Relaxed structures: F-43m ZnSe(110) on Fd-3m Si(100)

4 cells of ZnSe(110) on 6 of Si(100), with [001] along [001]; the film is strained by +2.1% and −3.8% in the plane and +1.4% along its normal. The learned potential PET-MAD placed the film on the substrate, for up to three pairs of terminations. DFT then relaxed up to 6 Å on each side of the interface, with the rest of the substrate held and the rest of the film rigid, and the same atoms of each slab alone.

The interface (12 H, 40 Se, 102 Si and 40 Zn atoms), relaxed in r2SCAN+rVV10:
194
Lattice="3.8403 3.8403 0 -11.5209 11.5209 0 0 0 57.6" pbc="T T F"
H -1.918 5.5 7.1
H 1.923 5.5 7.1
H -5.758 9.34 7.1
H -1.918 9.34 7.1
H -9.598 13.18 7.1
H -5.758 13.18 7.1
H -1.926 3.691 8.25
H 1.915 3.691 8.25
H -5.766 7.531 8.25
H -1.926 7.531 8.25
H -9.606 11.371 8.25
H -5.766 11.371 8.25
Si -1.921 2.223 8.473
Si 1.92 2.223 8.473
Si -5.761 6.063 8.473
Si -1.921 6.063 8.473
Si -9.601 9.904 8.473
Si -5.761 9.904 8.473
Si -0.001 1.895 9.765
Si -3.842 5.736 9.765
Si -0.001 5.736 9.765
Si -7.682 9.576 9.765
Si -3.842 9.576 9.765
Si -7.682 13.416 9.765
Si 0 3.818 11.121
Si -3.84 7.658 11.121
Si 0 7.658 11.121
Si -7.68 11.498 11.121
Si -3.84 11.498 11.121
Si -7.68 15.339 11.121
Si -1.92 3.842 12.477
Si 1.92 3.842 12.477
Si -5.761 7.683 12.477
Si -1.92 7.683 12.477
Si -9.601 11.523 12.477
Si -5.761 11.523 12.477
Si -1.92 1.92 13.832
Si 1.92 1.92 13.832
Si -5.76 5.76 13.832
Si -1.92 5.76 13.832
Si -9.601 9.601 13.832
Si -5.76 9.601 13.832
Si 0 1.92 15.19
Si -3.84 5.76 15.19
Si 0 5.76 15.19
Si -7.681 9.601 15.19
Si -3.84 9.601 15.19
Si -7.681 13.441 15.19
Si 0 0 16.547
Si -3.84 3.84 16.547
Si 0 3.84 16.547
Si -7.681 7.681 16.547
Si -3.84 7.681 16.547
Si -7.681 11.521 16.547
Si -1.92 3.84 17.905
Si 1.92 3.84 17.905
Si -5.76 7.681 17.905
Si -1.92 7.681 17.905
Si -9.601 11.521 17.905
Si -5.76 11.521 17.905
Si -1.92 1.92 19.263
Si 1.92 1.92 19.263
Si -5.76 5.76 19.263
Si -1.92 5.76 19.263
Si -9.601 9.601 19.263
Si -5.76 9.601 19.263
Si 0 1.92 20.621
Si -3.84 5.76 20.621
Si 0 5.76 20.621
Si -7.681 9.601 20.621
Si -3.84 9.601 20.621
Si -7.681 13.441 20.621
Si 0 0 21.978
Si -3.84 3.84 21.978
Si 0 3.84 21.978
Si -7.681 7.681 21.978
Si -3.84 7.681 21.978
Si -7.681 11.521 21.978
Si -1.92 3.84 23.336
Si 1.92 3.84 23.336
Si -5.76 7.681 23.336
Si -1.92 7.681 23.336
Si -9.601 11.521 23.336
Si -5.76 11.521 23.336
Si -1.92 1.92 24.694
Si 1.92 1.92 24.694
Si -5.76 5.76 24.694
Si -1.92 5.76 24.694
Si -9.601 9.601 24.694
Si -5.76 9.601 24.694
Si -3.842 5.749 25.971
Si -7.685 9.597 25.973
Si -0.004 1.933 26.062
Si 0.006 5.725 26.13
Si -3.839 9.596 26.067
Si -7.675 13.481 26.123
Si -3.845 7.603 27.347
Si -3.86 3.912 27.369
Si -7.673 7.741 27.355
Si -7.641 11.448 27.351
Si -0.023 0.102 27.529
Si 0.027 3.755 27.549
Si -5.762 7.642 28.692
Si -1.954 7.739 28.717
Si -9.506 11.514 28.75
Si -5.733 11.484 28.726
Si -2.009 3.815 28.789
Si 1.927 3.892 29.075
Si -1.412 5.816 29.934
Si -5.027 9.546 29.918
Si -2.581 9.614 29.995
Si -6.143 13.402 29.998
Si -8.591 13.341 30.054
Si 1.036 5.877 30.19
Zn -8.553 9.595 31.904
Se -2.772 5.859 31.975
Zn -5.339 6.404 31.968
Se -5.973 9.05 32.044
Se 0.098 3.393 32.124
Zn -2.326 3.275 32.159
Se -8.726 12.18 32.19
Zn 0.545 1.218 32.76
Zn -1.954 7.042 34.014
Zn -4.829 10.02 34.026
Se -2.421 9.476 34.106
Se -5.246 12.454 34.113
Zn 0.822 4.262 34.224
Zn -7.601 12.952 34.233
Se 3.255 3.761 34.337
Se 0.428 6.637 34.266
Se -2.917 6.197 36.14
Se -5.75 9.053 36.122
Se -0.066 3.274 36.247
Zn -2.449 3.816 36.225
Zn -5.325 6.622 36.153
Zn -8.142 9.511 36.19
Se -8.646 11.913 36.182
Zn 0.493 0.917 36.264
Se 3.328 3.76 38.211
Zn 0.932 4.245 38.21
Se 0.448 6.64 38.211
Zn -1.949 7.125 38.21
Se -2.433 9.521 38.211
Zn -4.829 10.005 38.21
Se -5.313 12.401 38.211
Zn -7.709 12.885 38.21
Zn 0.452 0.884 40.234
Se -0.032 3.28 40.234
Zn -2.429 3.765 40.234
Se -2.913 6.16 40.234
Zn -5.309 6.645 40.234
Se -5.793 9.04 40.234
Zn -8.189 9.525 40.234
Se -8.673 11.921 40.234
Se 3.328 3.76 42.258
Zn 0.932 4.245 42.257
Se 0.448 6.64 42.258
Zn -1.949 7.125 42.257
Se -2.433 9.521 42.258
Zn -4.829 10.005 42.257
Se -5.313 12.401 42.258
Zn -7.709 12.885 42.257
Zn 0.452 0.884 44.281
Se -0.032 3.28 44.281
Zn -2.429 3.765 44.281
Se -2.913 6.16 44.281
Zn -5.309 6.645 44.281
Se -5.793 9.04 44.281
Zn -8.189 9.525 44.281
Se -8.673 11.921 44.281
Se 3.344 3.771 46.321
Zn 0.944 4.251 46.276
Se 0.464 6.651 46.321
Zn -1.936 7.131 46.276
Se -2.416 9.531 46.321
Zn -4.816 10.011 46.276
Se -5.296 12.412 46.321
Zn -7.697 12.892 46.276
Se -0.03 3.277 48.297
Se -2.91 6.157 48.297
Se -5.79 9.037 48.297
Se -8.67 11.918 48.297
Zn 0.445 0.872 48.401
Zn -2.435 3.752 48.401
Zn -5.315 6.632 48.401
Zn -8.196 9.513 48.401
Zn 1.228 4.533 49.892
Zn -1.653 7.413 49.892
Zn -4.533 10.293 49.892
Zn -7.413 13.174 49.892
Se 3.432 3.857 50.509
Se 0.552 6.737 50.509
Se -2.329 9.617 50.509
Se -5.209 12.497 50.509

The strained slab of F-43m ZnSe(110) alone (40 Se and 40 Zn atoms), relaxed in r2SCAN+rVV10:
80
Lattice="3.8403 3.8403 0 -11.5209 11.5209 0 0 0 32" pbc="T T F"
Se 0.068 3.379 6.735
Se -2.811 6.26 6.736
Se -5.691 9.14 6.736
Se -8.572 12.02 6.736
Zn 0.745 1.176 7.354
Zn -2.135 4.057 7.353
Zn -5.015 6.936 7.353
Zn -7.895 9.817 7.354
Zn 0.922 4.235 8.844
Zn -1.957 7.115 8.845
Zn -4.838 9.995 8.844
Zn -7.718 12.876 8.845
Se 3.328 3.76 8.95
Se 0.449 6.641 8.949
Se -2.432 9.521 8.95
Se -5.313 12.401 8.95
Se -0.019 3.295 10.927
Se -2.899 6.176 10.927
Se -5.778 9.055 10.926
Se -8.658 11.935 10.927
Zn 0.46 0.894 10.97
Zn -2.419 3.775 10.97
Zn -5.299 6.655 10.97
Zn -8.179 9.535 10.97
Se 3.324 3.763 12.967
Zn 0.928 4.247 12.966
Se 0.444 6.643 12.967
Zn -1.952 7.127 12.966
Se -2.436 9.523 12.967
Zn -4.832 10.008 12.966
Se -5.317 12.403 12.967
Zn -7.713 12.888 12.966
Zn 0.448 0.887 14.99
Se -0.036 3.283 14.99
Zn -2.432 3.767 14.99
Se -2.916 6.163 14.99
Zn -5.312 6.647 14.99
Se -5.797 9.043 14.99
Zn -8.193 9.528 14.99
Se -8.677 11.923 14.99
Se 3.324 3.763 17.014
Zn 0.928 4.247 17.013
Se 0.444 6.643 17.014
Zn -1.952 7.127 17.013
Se -2.436 9.523 17.014
Zn -4.832 10.008 17.013
Se -5.317 12.403 17.014
Zn -7.713 12.888 17.013
Zn 0.448 0.887 19.037
Se -0.036 3.283 19.037
Zn -2.432 3.767 19.037
Se -2.916 6.163 19.037
Zn -5.312 6.647 19.037
Se -5.797 9.043 19.037
Zn -8.193 9.528 19.037
Se -8.677 11.923 19.037
Zn 0.94 4.253 21.032
Zn -1.94 7.133 21.032
Zn -4.82 10.014 21.032
Zn -7.7 12.894 21.032
Se 3.341 3.774 21.076
Se 0.46 6.654 21.076
Se -2.42 9.534 21.076
Se -5.3 12.414 21.076
Se -0.034 3.28 23.053
Se -2.914 6.16 23.053
Se -5.794 9.04 23.053
Se -8.674 11.92 23.053
Zn 0.441 0.874 23.157
Zn -2.439 3.755 23.157
Zn -5.319 6.635 23.157
Zn -8.199 9.515 23.157
Zn 1.224 4.535 24.648
Zn -1.656 7.415 24.648
Zn -4.537 10.296 24.648
Zn -7.417 13.176 24.648
Se 3.428 3.859 25.265
Se 0.548 6.739 25.265
Se -2.332 9.62 25.265
Se -5.213 12.5 25.265
